Relaxed surfaces of RbZn13 (Fm-3c)

Miller indices refer to the conventional cell with roughly a = 12.3 Å. A slab's termination, or an adsorbate's site, needn't be the most stable one. Unless it was free, the lattice is the bulk crystal's, which may come from another functional.

A (111) slab (4 Rb and 52 Zn atoms), relaxed in r2SCAN with the first 21 atoms held:
56
Lattice="8.6338 0 0 -4.3169 7.4771 0 0 0 29.6602" pbc="T T F"
Zn -1.023 2.381 12.806
Zn 2.766 5.401 12.806
Zn -1.744 7.172 12.806
Zn 0 0 13.237
Zn 6.06 0.305 13.668
Zn 1.55 2.076 13.668
Zn 5.34 5.096 13.668
Zn 3.789 1.007 14.661
Zn 5.867 2.778 14.661
Zn 3.294 3.692 14.661
Rb 0 4.985 14.999
Zn -0.528 1.486 15.338
Zn 3.294 6.277 15.338
Zn -2.766 7.191 15.338
Zn 5.867 0.416 16.331
Zn 1.744 2.188 16.331
Zn 5.34 4.873 16.331
Zn 4.317 2.492 16.762
Zn 3.294 0.112 17.193
Zn 6.89 2.797 17.193
Zn 2.766 4.569 17.193
Rb 0 0 7.605
Zn 3.311 1.386 8.71
Zn 5.778 2.174 8.71
Zn 3.862 3.917 8.71
Zn 1.578 3.033 9.308
Zn -2.479 4.594 9.308
Zn 0 4.985 9.301
Zn 0.901 7.327 9.308
Zn -0.856 2.681 10.126
Zn 2.423 5.395 10.126
Zn -1.567 6.878 10.126
Zn 7.096 0.353 11.063
Zn 1.074 1.155 11.063
Zn 4.78 5.969 11.063
Rb 4.317 2.492 11.621
Zn 0.99 3.797 11.818
Zn -1.524 4.721 11.818
Zn 0.534 6.436 11.818
Zn 0.531 3.542 18.141
Zn -1.516 5.246 18.141
Zn 0.984 6.167 18.141
Rb 0 0 18.402
Zn 5.394 1.358 18.991
Zn 2.796 2.127 18.991
Zn 4.76 3.992 18.991
Zn -1.573 3.118 19.846
Zn 2.403 4.556 19.846
Zn -0.831 7.28 19.846
Zn 0.872 2.645 20.65
Zn 0 4.985 20.641
Zn -2.462 5.4 20.65
Zn 1.59 6.909 20.65
Zn 1.48 0.337 21.258
Zn 7.602 1.113 21.258
Zn 3.869 6.027 21.258

A (331) slab (8 Rb and 104 Zn atoms), relaxed in r2SCAN with the first 43 atoms held:
112
Lattice="8.6338 0 0 4.3169 18.8169 0 0 0 27.6977" pbc="T T F"
Rb 8.634 15.846 11.748
Zn 10.377 12.754 11.935
Zn 2.766 7.985 12.008
Zn 3.294 10.506 11.956
Zn 1.55 1.764 12.225
Zn 9.161 6.533 12.152
Zn 5.34 8.832 12.35
Zn 4.317 12.875 12.448
Zn 11.928 16.917 12.546
Zn 3.789 0.4 12.745
Zn 2.766 5.169 12.672
Zn 5.34 15.244 12.941
Zn 5.867 17.765 12.889
Zn 6.89 12.996 12.962
Rb 8.634 9.904 13.149
Zn 6.89 6.811 13.335
Zn 5.867 2.043 13.408
Zn 5.34 4.564 13.356
Zn 8.106 0.59 13.552
Zn 11.4 14.638 13.625
Zn 3.294 2.89 13.751
Zn 4.317 6.933 13.849
Zn 5.34 10.975 13.947
Zn 9.161 13.275 14.145
Zn 10.184 18.044 14.072
Zn 3.294 9.301 14.341
Zn 2.766 11.822 14.289
Zn 1.744 7.054 14.362
Rb 8.634 3.961 14.549
Zn 1.744 0.869 14.736
Zn 7.083 14.917 14.809
Zn 7.611 17.438 14.757
Zn 5.867 8.696 15.026
Zn 4.844 13.465 14.953
Zn 4.317 0.99 15.249
Zn 9.657 15.765 15.151
Zn 3.294 5.033 15.347
Zn 8.106 7.333 15.546
Zn 7.083 12.101 15.473
Zn 5.34 3.359 15.742
Zn 5.867 5.88 15.69
Zn 6.89 1.111 15.763
Rb 4.317 16.836 15.95
Zn 3.874 5.299 8.299
Zn 8.593 11.731 8.275
Rb 4.303 8.923 8.352
Zn 1.631 4.237 8.665
Zn 7.802 14.123 8.767
Zn 9.759 15.737 8.784
Zn 6.22 12.022 8.932
Zn 7.309 16.615 9.034
Zn 7.712 3.593 9.132
Zn 6.147 5.651 9.095
Zn 7.034 1.062 9.241
Zn 10.279 13.311 9.284
Zn 8.596 6.063 9.38
Zn 9.266 18.319 9.352
Zn 0.998 1.945 9.53
Zn 7.659 9.948 9.833
Zn 11.482 17.165 9.815
Zn 3.858 12.227 9.921
Zn 10.227 10.813 10.029
Rb 4.339 2.853 10.188
Zn 2.39 6.153 10.224
Zn 9.552 8.339 10.217
Zn 6.873 18.743 10.359
Zn 5.847 14.014 10.5
Zn 5.277 16.475 10.546
Zn 11.892 14.761 10.728
Zn 7.043 7.649 10.761
Zn 0.076 0.01 10.889
Zn 8.125 12.458 10.913
Zn 4.805 6.377 11.241
Zn 0.962 4.096 11.278
Zn 5.856 11.067 11.299
Zn 7.073 4.925 11.502
Zn 6.124 0.167 11.631
Zn 7.656 2.414 11.598
Zn 9.609 11.459 16.094
Zn 11.149 13.699 16.063
Zn 10.195 8.94 16.199
Zn 2.806 2.808 16.384
Zn 3.824 7.495 16.448
Zn 7.673 9.766 16.419
Zn 8.555 13.868 16.827
Zn 0.486 1.44 16.907
Zn 1.587 6.203 16.944
Zn 9.689 17.909 16.939
Zn 7.657 16.196 17.14
Zn 7.141 18.652 17.164
Zn 6.051 13.937 17.304
Zn 7.708 5.513 17.488
Zn 6.243 7.705 17.472
Rb 4.287 11.012 17.516
Zn 7.052 3.049 17.66
Zn 4.822 1.644 17.811
Zn 0.912 3.844 17.821
Zn 10.101 15.528 17.889
Zn 7.623 11.919 18.154
Zn 8.673 7.796 18.312
Zn 7.046 0.562 18.353
Zn 10.222 12.807 18.447
Zn 3.679 14.361 18.365
Zn 2.482 8.198 18.61
Zn 9.545 10.267 18.551
Zn 2.356 1.818 18.668
Zn 5.642 16.046 18.673
Zn 11.828 16.961 18.915
Zn 5.142 18.575 18.852
Zn 6.996 9.623 19.024
Rb 4.323 4.942 19.315
Zn 4.754 8.561 19.402

A (531) slab (10 Rb and 130 Zn atoms), relaxed in r2SCAN with the first 50 atoms held:
140
Lattice="14.9541 0 0 -2.4924 14.745 0 0 0 25.8209" pbc="T T F"
Zn 9.553 10.219 11.03
Zn 12.462 2.106 11.118
Zn 6.47 6.439 11.084
Zn 10.081 3.211 11.229
Zn 12.878 8.739 11.206
Zn 1.007 12.519 11.152
Zn 7.172 8.909 11.298
Zn 5.096 10.682 11.283
Zn 1.2 5.68 11.442
Zn 3.692 12.954 11.389
Zn -0.416 3.674 11.481
Zn 2.206 0.064 11.627
Zn 5.289 3.844 11.573
Rb 9.969 6.741 11.634
Zn 13.468 6.115 11.679
Zn 4.699 8.264 12.078
Zn 7.477 11.375 12.15
Zn 10.255 14.485 12.222
Zn 3.978 1.889 12.621
Rb 7.477 1.264 12.666
Zn 12.157 4.161 12.727
Zn 0.286 7.94 12.673
Zn 2.908 4.33 12.819
Zn 1.293 2.324 12.857
Zn 11.262 9.796 12.911
Zn 9.858 12.067 13.017
Zn 7.782 13.841 13.002
Zn 7.366 4.794 13.071
Zn -1.007 10.231 13.148
Zn 2.076 14.01 13.094
Zn 10.976 1.565 13.216
Zn 4.985 5.898 13.182
Zn 2.604 7.002 13.293
Zn 5.401 12.531 13.27
Zn -2.381 14.474 13.346
Zn -0.305 12.7 13.362
Zn 13.662 2 13.452
Zn 7.061 7.466 13.545
Zn 8.677 9.472 13.506
Zn 12.766 7.635 13.637
Zn 9.683 3.856 13.691
Zn 5.991 9.907 13.743
Rb 2.492 10.532 13.698
Zn 12.176 12.056 14.142
Zn 2.492 0.421 14.214
Zn 5.271 3.532 14.286
Rb 0 5.055 14.73
Zn 11.455 5.681 14.685
Zn 7.763 11.732 14.737
Zn 4.68 7.952 14.791
Rb 4.975 8.447 7.895
Zn 7.382 3.788 7.984
Zn 4.878 0.534 8.208
Zn 10.164 6.833 8.441
Zn 9.471 11.001 8.632
Zn 2.57 12.845 8.573
Zn 1.406 9.082 8.676
Zn 0.476 11.419 8.744
Zn 0.485 0.321 8.77
Zn 11.222 2.221 8.815
Zn 9.725 4.321 8.789
Zn -1.283 9.526 8.756
Zn 7.803 6.19 8.858
Zn 13.837 2.574 9.01
Rb 2.548 3.016 8.967
Zn 8.477 8.688 9.029
Zn 11.17 9.158 9.021
Zn 0.224 13.996 8.964
Zn 1.966 6.529 9.059
Zn 4.864 12.076 9.089
Zn 5.543 4.927 9.199
Zn -0.35 5.064 9.239
Zn 12.527 6.952 9.152
Zn 8.68 1.94 9.269
Zn 12.766 0.18 9.417
Zn 7.117 10.954 9.489
Zn 4.596 14.654 9.496
Zn 6.051 2.3 9.579
Zn 12.113 4.508 9.81
Zn -0.129 7.528 9.93
Zn 2.791 10.736 10.111
Rb 12.417 12.211 10.38
Zn 8.985 12.887 10.384
Zn 4.649 0.316 10.737
Zn 10.358 0.527 10.661
Zn 7.791 4.119 10.721
Zn 3.796 5.984 10.732
Zn 6.351 13.275 10.782
Zn 2.418 8.29 10.978
Zn 0.347 10.022 11.041
Zn -0.128 1.053 11.121
Zn 8.766 6.141 14.899
Zn 10.377 8.13 14.864
Zn 3.823 13.584 14.907
Zn 4.911 1.137 15.094
Zn 2.837 2.842 15.079
Zn 12.039 3.046 15.127
Zn -0.093 8.596 15.092
Zn 12.517 9.622 15.201
Zn 10.121 10.74 15.224
Zn 6.448 13.997 15.216
Zn 0.41 1.642 15.259
Zn 9.631 1.761 15.334
Zn 3.487 5.284 15.277
Zn 7.564 3.521 15.41
Zn 6.158 5.8 15.613
Zn 1.185 13.212 15.569
Zn -0.43 11.278 15.654
Zn 2.164 7.627 15.818
Zn 5.369 11.438 15.799
Zn -1.481 13.654 15.986
Rb 10.031 14.331 16.015
Zn 7.207 1.064 16.281
Zn 10.086 4.29 16.411
Zn 12.742 7.301 16.54
Zn 3.8 9.491 16.653
Zn 2.935 0.772 16.867
Zn 12.179 11.579 16.904
Zn 3.009 11.86 16.897
Zn 1.285 9.906 17.029
Zn 12.468 4.866 17.091
Zn 10.2 6.805 17.139
Zn 4.293 6.892 17.107
Zn 13.804 2.635 17.233
Zn 2.718 14.41 17.237
Zn 1.536 3.126 17.326
Zn 8.025 5.329 17.292
Zn 11.096 9.238 17.344
Zn 7.382 12.544 17.311
Zn 1.96 5.56 17.443
Zn 0.192 7.417 17.467
Zn -1.221 9.561 17.544
Zn 11.234 2.319 17.606
Rb 7.278 8.87 17.565
Zn 9.554 11.416 17.589
Zn 5.004 13.43 17.562
Zn 9.447 0.379 17.684
Zn 0.611 0.826 17.672
Zn 8.579 2.752 17.718
Rb 4.972 3.37 18.443
